Relaxed surfaces of Hf3C3Ca2O2 (I4/mmm)

Miller indices refer to the conventional cell with roughly a = 3.3 Å, c = 24.2 Å. A slab's termination, or an adsorbate's site, needn't be the most stable one. Unless it was free, the lattice is the bulk crystal's, which may come from another functional.

A (001) slab with Ca2O2 beyond the crystal's formula (3 C, 4 Ca, 3 Hf and 4 O atoms), relaxed in r2SCAN:
14
Lattice="3.2995 0 0 0 3.2995 0 0 0 29.5289" pbc="T T F"
O 0 0 7.61
Ca 1.65 1.65 7.6
Ca 0 0 9.998
O 1.65 1.65 10.056
C 0 0 12.47
Hf 1.65 1.65 12.465
Hf 0 0 14.764
C 1.65 1.65 14.764
C 0 0 17.059
Hf 1.65 1.65 17.064
Ca 0 0 19.531
O 1.65 1.65 19.473
O 0 0 21.919
Ca 1.65 1.65 21.929

A (001) slab (3 C, 2 Ca, 3 Hf and 2 O atoms), relaxed in r2SCAN:
10
Lattice="3.2995 0 0 0 3.2995 0 0 0 24.546" pbc="T T F"
Ca 0 0 7.524
O 1.65 1.65 7.685
C 0 0 9.972
Hf 1.65 1.65 9.958
Hf 0 0 12.273
C 1.65 1.65 12.273
C 0 0 14.574
Hf 1.65 1.65 14.588
O 1.65 1.65 16.861
Ca 0 0 17.022

A (001) slab with CCa2Hf3O2 beyond the crystal's formula (10 C, 8 Ca, 12 Hf and 8 O atoms), relaxed in r2SCAN:
38
Lattice="3.2995 0 0 0 6.5991 0 0 0 36.4821" pbc="T T F"
Ca 0 0.003 7.475
Ca 0 3.302 7.513
O 1.65 1.604 7.832
O 1.65 5 7.833
Hf 1.65 1.765 9.995
C 0 3.301 9.981
Hf 1.65 4.837 9.996
Hf 0 0.001 12.334
C 1.65 1.636 12.264
Hf 0 3.3 12.319
C 1.65 4.965 12.264
C 0 0.001 14.566
Hf 1.65 1.655 14.595
C 0 3.3 14.591
Hf 1.65 4.945 14.595
O 1.65 1.648 16.954
Ca 0 3.301 17.041
O 1.65 4.952 16.955
Ca 0 6.598 17.032
Ca 1.65 1.648 19.441
O 0 3.301 19.528
Ca 1.65 4.95 19.45
O 0 6.597 19.527
Hf 0 0.004 21.887
C 1.65 1.649 21.891
Hf 0 3.295 21.887
C 1.65 4.949 21.916
Hf 1.65 4.948 24.149
Hf 1.65 1.649 24.163
C 0 3.313 24.218
C 0 6.583 24.218
Hf 0 0.113 26.486
C 1.65 1.648 26.501
Hf 0 3.184 26.487
O 0 6.548 28.649
O 0 3.345 28.65
Ca 1.65 1.647 28.969
Ca 1.65 4.947 29.007
